Relaxed structures: Cu2CdSnS4

In Cu2CdSnS4, one S atom in 16 (site 1 of 3) was replaced by P or Br. All runs used one cell of 32 atoms, in which the atoms and the lattice relaxed.

Cu2CdSnS4 (Pmn21), relaxed in r2SCAN:
{"group": "Pmn2_1", "cell": {"a": 7.852, "b": 6.72, "c": 6.43}, "sites": [["Cd", "2a", 0, 0.3337, 0.4995], ["Cu", "4b", 0.2497, 0.8324, 0.498], ["S", "2a", 0, 0.3235, 0.8961], ["S", "2a", 0, 0.6953, 0.3767], ["S", "4b", 0.243, 0.8523, 0.8554], ["Sn", "2a", 0, 0.6737, 0.9975]]}

Cu2CdSnS4 (Pmn21), relaxed in PBEsol:
{"group": "Pmn2_1", "cell": {"a": 7.779, "b": 6.672, "c": 6.38}, "sites": [["Cd", "2a", 0, 0.3347, 0.5], ["Cu", "4b", 0.2498, 0.8331, 0.4976], ["S", "2a", 0, 0.3183, 0.8959], ["S", "2a", 0, 0.6963, 0.381], ["S", "4b", 0.2452, 0.8543, 0.8536], ["Sn", "2a", 0, 0.6725, 0.9973]]}

Cu2CdSnS4 (Pmn21), relaxed in r2SCAN+D3(BJ):
{"group": "Pmn2_1", "cell": {"a": 7.807, "b": 6.677, "c": 6.398}, "sites": [["Cd", "2a", 0, 0.3335, 0.4998], ["Cu", "4b", 0.2497, 0.8319, 0.4982], ["S", "2a", 0, 0.3228, 0.896], ["S", "2a", 0, 0.6953, 0.3771], ["S", "4b", 0.2433, 0.8527, 0.8549], ["Sn", "2a", 0, 0.6738, 0.9975]]}

Cu2CdSnS4 (Pmn21), relaxed in HSE06:
{"group": "Pmn2_1", "cell": {"a": 7.91, "b": 6.755, "c": 6.454}, "sites": [["Cd", "2a", 0, 0.3346, 0.498], ["Cu", "4b", 0.2499, 0.8295, 0.4982], ["S", "2a", 0, 0.3305, 0.8935], ["S", "2a", 0, 0.6924, 0.3717], ["S", "4b", 0.2418, 0.8486, 0.86], ["Sn", "2a", 0, 0.6746, 0.997]]}

Cu2CdSnS4 (Pmn21), relaxed in HISS:
{"group": "Pmn2_1", "cell": {"a": 7.877, "b": 6.724, "c": 6.429}, "sites": [["Cd", "2a", 0, 0.334, 0.4979], ["Cu", "4b", 0.2499, 0.8289, 0.4985], ["S", "2a", 0, 0.3333, 0.8926], ["S", "2a", 0, 0.6907, 0.3695], ["S", "4b", 0.2411, 0.8472, 0.8613], ["Sn", "2a", 0, 0.6751, 0.9971]]}

P substituting for S (site 1 of 3) in Cu2CdSnS4 (Pmn21), 1 in 16, relaxed in r2SCAN:
32
Lattice="0 6.7421 6.4496 0 -6.7348 6.4419 7.8153 0.0036 6.4458" pbc="T T T"
Cu 1.938 1.135 3.22
Cd 0 -2.29 3.269
S 0 2.066 4.038
S 2.023 -0.985 4.13
Cu 1.941 -1.127 6.447
Cd 3.948 2.244 6.445
Sn 0 -4.438 6.486
Cu 5.869 -1.142 6.479
Sn 0 2.186 6.47
P 0 -2.064 7.087
S 3.901 -2.059 7.233
S 0 4.535 7.151
S 1.881 -5.76 7.367
S 1.925 1.011 7.386
S 5.935 0.978 7.371
Cd 0 -2.246 9.569
Sn 3.882 -2.19 9.681
Cu 1.959 1.114 9.694
Cu 5.878 1.138 9.666
Sn 3.933 4.549 9.685
S 3.903 -4.549 10.331
S 3.912 2.19 10.335
S 0 2.029 10.474
S 1.998 -0.994 10.63
S 5.792 -0.981 10.576
S 5.817 5.745 10.634
Cu 1.947 -1.138 12.925
Cu 5.874 -1.123 12.893
Cd 3.868 2.248 12.89
S 3.914 -2.055 13.679
S 5.89 1.015 13.832
Cu 5.856 1.117 16.14

P substituting for S (site 1 of 3) in Cu2CdSnS4 (Pmn21), 1 in 16, relaxed in PBEsol:
32
Lattice="0 6.6916 6.3994 0 -6.6834 6.3908 7.7399 0.0041 6.3951" pbc="T T T"
Cd 0 -2.279 3.238
Cu 1.92 1.119 3.198
S 0 2.045 3.98
S 1.987 -0.966 4.11
Sn 0 -4.387 6.438
Cu 1.943 -1.099 6.391
Cu 5.814 -1.125 6.428
Sn 0 2.176 6.42
Cd 3.908 2.232 6.392
P 0 -2.009 7.032
S 3.868 -2.039 7.15
S 0 4.533 7.097
S 1.875 -5.726 7.32
S 1.923 0.987 7.342
S 5.865 0.961 7.325
Cd 0 -2.235 9.494
Sn 3.844 -2.184 9.605
Cu 1.941 1.099 9.621
Cu 5.82 1.123 9.593
Sn 3.896 4.504 9.609
S 3.865 -4.551 10.253
S 3.875 2.136 10.258
S 0 2.009 10.37
S 5.753 -0.962 10.505
S 1.961 -0.974 10.558
S 5.779 5.713 10.562
Cu 1.925 -1.121 12.823
Cu 5.797 -1.095 12.786
Cd 3.831 2.237 12.787
S 3.872 -2.035 13.545
S 5.817 0.992 13.738
Cu 5.799 1.103 16.016

P substituting for S (site 1 of 3) in Cu2CdSnS4 (Pmn21), 1 in 16, relaxed in r2SCAN+D3(BJ):
32
Lattice="0 6.6999 6.4177 0 -6.693 6.4105 7.7684 0.0034 6.4141" pbc="T T T"
Cu 1.926 1.13 3.203
Cd 0 -2.276 3.253
S 0 2.053 4.017
S 2.009 -0.976 4.112
Cu 1.936 -1.118 6.412
Cu 5.836 -1.138 6.447
Sn 0 2.17 6.439
Cd 3.925 2.229 6.41
Sn 0 -4.407 6.455
P 0 -2.044 7.052
S 0 4.508 7.118
S 3.879 -2.046 7.195
S 1.87 -5.728 7.334
S 5.898 0.969 7.338
S 1.918 1.001 7.354
Cd 0 -2.233 9.521
Sn 3.857 -2.176 9.633
Cu 1.948 1.108 9.646
Cu 5.842 1.133 9.617
Sn 3.911 4.52 9.637
S 3.879 -4.525 10.281
S 3.889 2.171 10.284
S 0 2.014 10.421
S 5.759 -0.972 10.526
S 1.982 -0.986 10.582
S 5.787 5.711 10.585
Cu 5.833 -1.114 12.827
Cd 3.843 2.233 12.824
Cu 1.933 -1.134 12.861
S 3.889 -2.042 13.609
S 5.85 1.005 13.768
Cu 5.82 1.112 16.06

Br substituting for S (site 1 of 3) in Cu2CdSnS4 (Pmn21), 1 in 16, spin-polarized, relaxed in r2SCAN:
32
Lattice="0 6.8577 6.4916 0 -6.8026 6.4335 7.8786 0.0275 6.4626" pbc="T T T"
Cd 0 -2.381 3.237
Cu 1.958 1.123 3.233
S 0 2.084 4.033
S 2.007 -1.025 4.128
Sn 0 -4.659 6.414
Cu 2.294 -0.862 6.352
Cu 5.894 -1.167 6.488
Sn 0 2.237 6.493
Cd 4.049 2.297 6.457
S 0 4.605 7.143
S 3.937 -2.107 7.25
Br 0 -1.83 7.345
S 1.938 -5.907 7.386
S 5.941 0.923 7.415
S 1.98 1.125 7.381
Sn 3.942 -2.217 9.699
Cu 2.008 1.177 9.69
Cu 5.921 1.15 9.696
Sn 3.937 4.613 9.728
Cd 0 -2.22 10.013
S 3.919 -4.583 10.337
S 0 2.018 10.369
S 3.96 2.247 10.366
S 5.872 -0.998 10.59
S 2.087 -0.943 10.646
S 5.792 5.887 10.675
Cu 5.584 -0.835 12.815
Cd 3.83 2.324 12.92
Cu 1.985 -1.14 12.95
S 3.941 -2.08 13.713
S 5.898 1.153 13.844
Cu 5.87 1.204 16.152

Br substituting for S (site 1 of 3) in Cu2CdSnS4 (Pmn21), 1 in 16, spin-polarized, relaxed in PBEsol:
32
Lattice="0 6.7927 6.4342 0 -6.75 6.3891 7.8089 0.0213 6.4117" pbc="T T T"
Cd 0 -2.354 3.207
Cu 1.945 1.112 3.216
S 0 2.049 3.978
S 1.974 -1 4.104
Cu 2.247 -0.88 6.312
Sn 0 -4.616 6.37
Cu 5.848 -1.154 6.433
Sn 0 2.222 6.447
Cd 4.006 2.276 6.402
S 0 4.601 7.086
S 3.91 -2.087 7.168
S 1.941 -5.866 7.35
Br 0 -1.825 7.264
S 1.976 1.091 7.336
S 5.868 0.905 7.372
Sn 3.907 -2.214 9.625
Cu 5.864 1.133 9.627
Cu 1.99 1.155 9.616
Sn 3.902 4.558 9.648
Cd 0 -2.227 9.927
S 3.886 -4.588 10.262
S 0 2 10.26
S 3.923 2.183 10.285
S 5.835 -0.979 10.516
S 2.046 -0.928 10.57
S 5.763 5.843 10.593
Cu 5.561 -0.859 12.724
Cu 1.961 -1.132 12.844
Cd 3.803 2.298 12.813
S 3.899 -2.065 13.58
S 5.833 1.112 13.748
Cu 5.819 1.177 16.028

Br substituting for S (site 1 of 3) in Cu2CdSnS4 (Pmn21), 1 in 16, spin-polarized, relaxed in r2SCAN+D3(BJ):
32
Lattice="0 6.8205 6.4585 0 -6.7619 6.3966 7.8285 0.0293 6.4275" pbc="T T T"
Cd 0 -2.375 3.216
Cu 1.945 1.116 3.214
S 0 2.071 4.007
S 1.987 -1.019 4.106
Cu 2.267 -0.858 6.32
Sn 0 -4.616 6.384
Cu 5.857 -1.165 6.449
Cd 4.03 2.288 6.421
Sn 0 2.226 6.456
S 0 4.584 7.106
S 3.909 -2.093 7.208
S 1.922 -5.876 7.344
Br 0 -1.797 7.303
S 1.973 1.125 7.345
S 5.907 0.915 7.375
Sn 3.918 -2.203 9.646
Cu 5.884 1.145 9.642
Cu 2 1.176 9.638
Sn 3.91 4.588 9.677
Cd 0 -2.206 9.959
S 3.889 -4.559 10.28
S 0 2.003 10.321
S 3.939 2.232 10.311
S 5.842 -0.99 10.533
S 2.074 -0.931 10.589
S 5.755 5.861 10.62
Cu 5.562 -0.829 12.748
Cd 3.798 2.317 12.848
Cu 1.971 -1.136 12.877
S 3.92 -2.064 13.635
S 5.856 1.154 13.773
Cu 5.829 1.205 16.065

Br substituting for S (site 1 of 3) in Cu2CdSnS4 (Pmn21), 1 in 16, spin-polarized, relaxed in HSE06:
32
Lattice="0 6.9077 6.5174 0 -6.8397 6.4458 7.925 0.034 6.4816" pbc="T T T"
Cd 0 -2.401 3.248
Cu 1.974 1.158 3.239
S 2.03 -1.058 4.103
S 0 2.137 4.081
Sn 0 -4.698 6.441
Cu 2.28 -0.888 6.37
Cu 5.923 -1.196 6.512
Sn 0 2.255 6.513
Cd 4.061 2.325 6.495
S 0 4.589 7.179
S 3.947 -2.137 7.305
S 1.954 -5.922 7.37
Br 0 -1.852 7.367
S 5.971 0.952 7.405
S 1.97 1.156 7.374
Sn 3.963 -2.214 9.728
Cu 2.017 1.208 9.717
Cu 5.951 1.192 9.72
Sn 3.962 4.66 9.763
Cd 0 -2.212 10.035
S 3.948 -4.545 10.384
S 0 2.069 10.444
S 3.977 2.329 10.42
S 5.895 -1.024 10.585
S 2.111 -0.965 10.651
S 5.814 5.908 10.687
Cu 5.645 -0.854 12.851
Cu 2.002 -1.162 12.994
Cd 3.864 2.359 12.977
S 3.978 -2.103 13.786
S 5.955 1.19 13.856
Cu 5.908 1.242 16.199

Br substituting for S (site 1 of 3) in Cu2CdSnS4 (Pmn21), 1 in 16, spin-polarized, relaxed in HISS:
32
Lattice="0 6.8869 6.49 0 -6.8117 6.4109 7.8883 0.0376 6.4505" pbc="T T T"
Cd 0 -2.392 3.24
Cu 1.964 1.16 3.218
S 2.025 -1.064 4.073
S 0 2.147 4.073
Cu 2.262 -0.884 6.341
Sn 0 -4.691 6.412
Cu 5.898 -1.199 6.48
Sn 0 2.25 6.481
Cd 4.039 2.324 6.468
S 0 4.554 7.159
S 1.939 -5.892 7.316
S 3.924 -2.133 7.282
Br 0 -1.828 7.33
S 1.956 1.168 7.331
S 5.949 0.957 7.355
Sn 3.945 -2.198 9.68
Cu 2.008 1.209 9.67
Cu 5.924 1.198 9.669
Sn 3.943 4.651 9.719
Cd 0 -2.191 9.973
S 3.93 -4.502 10.337
S 0 2.072 10.424
S 3.958 2.347 10.377
S 5.863 -1.027 10.524
S 2.106 -0.969 10.591
S 5.782 5.88 10.63
Cu 5.626 -0.846 12.791
Cu 1.99 -1.161 12.93
Cd 3.849 2.361 12.918
S 3.965 -2.096 13.733
S 5.933 1.206 13.781
Cu 5.88 1.246 16.12
